Relaxed structures from a DFT study of AlHF adsorbed on Al-terminated RuAl(100)

They can include metastable forms and reference structures, such as a clean host or a free molecule. Learned potentials proposed many of the starting structures, and made any amorphous part.

A slab (Al49FHRu36), relaxed in rev-vdW-DF2 with the first 48 atoms held:
87
Lattice="10.7907 0 0 -4.1503 9.9606 0 0 0 25" pbc="T T F"
Al 0 0 6
Al 4.15 0.83 6
Al 8.3 1.66 6
Al 1.66 2.49 6
Al 5.81 3.32 6
Al -0.83 4.15 6
Al 3.32 4.98 6
Al 7.471 5.81 6
Al 0.83 6.64 6
Al 4.98 7.471 6
Al -1.66 8.3 6
Al 2.49 9.131 6
Ru 2.075 0.415 7.496
Ru 6.225 1.245 7.496
Ru -0.415 2.075 7.496
Ru 3.735 2.905 7.496
Ru 7.886 3.735 7.496
Ru 1.245 4.565 7.496
Ru 5.395 5.395 7.496
Ru -1.245 6.225 7.496
Ru 2.905 7.056 7.496
Ru 7.055 7.886 7.496
Ru 0.415 8.716 7.496
Ru 4.565 9.546 7.496
Al 0 0 8.993
Al 4.15 0.83 8.993
Al 8.3 1.66 8.993
Al 1.66 2.49 8.993
Al 5.81 3.32 8.993
Al -0.83 4.15 8.993
Al 3.32 4.98 8.993
Al 7.471 5.81 8.993
Al 0.83 6.64 8.993
Al 4.98 7.471 8.993
Al -1.66 8.3 8.993
Al 2.49 9.131 8.993
Ru 2.075 0.415 10.489
Ru 6.225 1.245 10.489
Ru -0.415 2.075 10.489
Ru 3.735 2.905 10.489
Ru 7.886 3.735 10.489
Ru 1.245 4.565 10.489
Ru 5.395 5.395 10.489
Ru -1.245 6.225 10.489
Ru 2.905 7.056 10.489
Ru 7.055 7.886 10.489
Ru 0.415 8.716 10.489
Ru 4.565 9.546 10.489
Al 10.785 -0.001 11.969
Al 4.157 0.835 11.993
Al 8.281 1.648 11.979
Al 1.669 2.492 11.973
Al 5.806 3.298 11.985
Al -0.817 4.148 11.957
Al 3.32 4.979 11.975
Al 7.464 5.821 11.957
Al 0.837 6.644 11.97
Al 4.974 7.473 11.974
Al -1.656 8.304 11.967
Al 2.492 9.14 11.992
Ru 2.068 0.414 13.525
Ru -0.416 2.078 13.523
Ru 3.754 2.898 13.542
Ru 7.888 3.743 13.47
Ru 1.243 4.566 13.532
Ru 5.4 5.392 13.524
Ru -1.247 6.221 13.504
Ru 7.058 7.884 13.526
Ru 0.423 8.72 13.522
Ru 4.555 9.552 13.537
Ru 6.205 1.223 13.614
Ru 2.905 7.059 13.55
Al 8.306 1.702 14.811
Al 1.672 2.491 14.788
Al -0.849 4.151 14.785
Al 3.326 4.969 14.794
Al 7.48 5.797 14.784
Al 0.818 6.652 14.786
Al 4.986 7.476 14.79
Al -1.645 8.296 14.779
Al 6.631 9.959 14.791
Al 4.081 0.799 14.909
Al 5.851 3.362 14.87
Al 2.496 9.086 14.923
H 4.388 0.888 16.64
Al 6.079 1.357 16.674
F 2.426 9.481 16.735

A slab (Al49FHRu36), relaxed in rev-vdW-DF2 with the first 48 atoms held:
87
Lattice="10.7907 0 0 -4.1503 9.9606 0 0 0 25" pbc="T T F"
Al 0 0 6
Al 4.15 0.83 6
Al 8.3 1.66 6
Al 1.66 2.49 6
Al 5.81 3.32 6
Al -0.83 4.15 6
Al 3.32 4.98 6
Al 7.471 5.81 6
Al 0.83 6.64 6
Al 4.98 7.471 6
Al -1.66 8.3 6
Al 2.49 9.131 6
Ru 2.075 0.415 7.496
Ru 6.225 1.245 7.496
Ru -0.415 2.075 7.496
Ru 3.735 2.905 7.496
Ru 7.886 3.735 7.496
Ru 1.245 4.565 7.496
Ru 5.395 5.395 7.496
Ru -1.245 6.225 7.496
Ru 2.905 7.056 7.496
Ru 7.055 7.886 7.496
Ru 0.415 8.716 7.496
Ru 4.565 9.546 7.496
Al 0 0 8.993
Al 4.15 0.83 8.993
Al 8.3 1.66 8.993
Al 1.66 2.49 8.993
Al 5.81 3.32 8.993
Al -0.83 4.15 8.993
Al 3.32 4.98 8.993
Al 7.471 5.81 8.993
Al 0.83 6.64 8.993
Al 4.98 7.471 8.993
Al -1.66 8.3 8.993
Al 2.49 9.131 8.993
Ru 2.075 0.415 10.489
Ru 6.225 1.245 10.489
Ru -0.415 2.075 10.489
Ru 3.735 2.905 10.489
Ru 7.886 3.735 10.489
Ru 1.245 4.565 10.489
Ru 5.395 5.395 10.489
Ru -1.245 6.225 10.489
Ru 2.905 7.056 10.489
Ru 7.055 7.886 10.489
Ru 0.415 8.716 10.489
Ru 4.565 9.546 10.489
Al -0.003 0.009 11.993
Al 4.151 0.831 11.972
Al 8.321 1.657 11.986
Al 1.648 2.49 11.992
Al 5.794 3.316 11.962
Al -0.819 4.13 11.98
Al 3.313 4.975 11.972
Al 7.47 5.82 11.957
Al 0.831 6.635 11.969
Al 4.978 7.483 11.971
Al -1.657 8.303 11.97
Al 2.499 9.134 11.971
Ru 2.075 0.421 13.518
Ru 6.228 1.249 13.525
Ru 3.727 2.904 13.546
Ru 7.874 3.739 13.471
Ru 1.238 4.552 13.537
Ru 5.39 5.401 13.515
Ru -1.245 6.222 13.521
Ru 2.905 7.058 13.52
Ru 7.059 7.88 13.525
Ru 0.428 8.708 13.529
Ru 4.576 9.568 13.543
Ru -0.396 2.056 13.616
Al 4.141 0.821 14.784
Al 5.818 3.33 14.783
Al -0.875 4.157 14.816
Al 3.313 4.985 14.79
Al 7.468 5.795 14.781
Al 0.833 6.623 14.795
Al 4.98 7.484 14.787
Al -1.657 8.313 14.779
Al 2.51 9.138 14.796
Al 8.254 1.702 14.877
Al 1.703 2.492 14.923
Al -4.114 9.893 14.908
H -0.054 0.24 16.639
Al -0.528 1.928 16.671
F 1.309 2.426 16.736

A slab (Al49FHRu36), relaxed in rev-vdW-DF2 with the first 48 atoms held:
87
Lattice="10.7907 0 0 -4.1503 9.9606 0 0 0 25" pbc="T T F"
Al 0 0 6
Al 4.15 0.83 6
Al 8.3 1.66 6
Al 1.66 2.49 6
Al 5.81 3.32 6
Al -0.83 4.15 6
Al 3.32 4.98 6
Al 7.471 5.81 6
Al 0.83 6.64 6
Al 4.98 7.471 6
Al -1.66 8.3 6
Al 2.49 9.131 6
Ru 2.075 0.415 7.496
Ru 6.225 1.245 7.496
Ru -0.415 2.075 7.496
Ru 3.735 2.905 7.496
Ru 7.886 3.735 7.496
Ru 1.245 4.565 7.496
Ru 5.395 5.395 7.496
Ru -1.245 6.225 7.496
Ru 2.905 7.056 7.496
Ru 7.055 7.886 7.496
Ru 0.415 8.716 7.496
Ru 4.565 9.546 7.496
Al 0 0 8.993
Al 4.15 0.83 8.993
Al 8.3 1.66 8.993
Al 1.66 2.49 8.993
Al 5.81 3.32 8.993
Al -0.83 4.15 8.993
Al 3.32 4.98 8.993
Al 7.471 5.81 8.993
Al 0.83 6.64 8.993
Al 4.98 7.471 8.993
Al -1.66 8.3 8.993
Al 2.49 9.131 8.993
Ru 2.075 0.415 10.489
Ru 6.225 1.245 10.489
Ru -0.415 2.075 10.489
Ru 3.735 2.905 10.489
Ru 7.886 3.735 10.489
Ru 1.245 4.565 10.489
Ru 5.395 5.395 10.489
Ru -1.245 6.225 10.489
Ru 2.905 7.056 10.489
Ru 7.055 7.886 10.489
Ru 0.415 8.716 10.489
Ru 4.565 9.546 10.489
Al 4.137 0.827 11.947
Al -0.009 0.025 11.982
Al 8.326 1.666 11.991
Al 1.634 2.492 11.993
Al 5.83 3.328 11.953
Al -0.821 4.13 12.001
Al 3.313 4.981 11.959
Al 7.475 5.796 11.953
Al 0.827 6.639 11.96
Al 4.978 7.467 11.953
Al -1.657 8.304 11.952
Al 2.49 9.129 11.954
Ru 2.056 0.424 13.504
Ru 6.199 1.241 13.495
Ru 3.765 2.911 13.495
Ru 7.919 3.729 13.522
Ru 1.227 4.559 13.532
Ru 5.394 5.391 13.527
Ru -1.249 6.244 13.526
Ru 2.906 7.059 13.507
Ru 7.057 7.862 13.488
Ru 0.411 8.727 13.52
Ru 4.569 9.552 13.51
Ru -0.414 2.08 14.037
Al 4.129 0.824 14.778
Al 8.128 1.619 14.847
Al 1.838 2.529 14.85
Al 5.841 3.331 14.775
Al 3.307 4.988 14.773
Al 7.459 5.798 14.773
Al 0.843 6.656 14.771
Al 4.972 7.469 14.775
Al -1.659 8.315 14.776
Al 2.491 9.123 14.774
Al 6.669 9.789 14.825
Al -0.866 4.355 14.954
Al -0.435 2.197 16.478
F -0.792 3.969 16.814
H -0.296 1.481 17.897
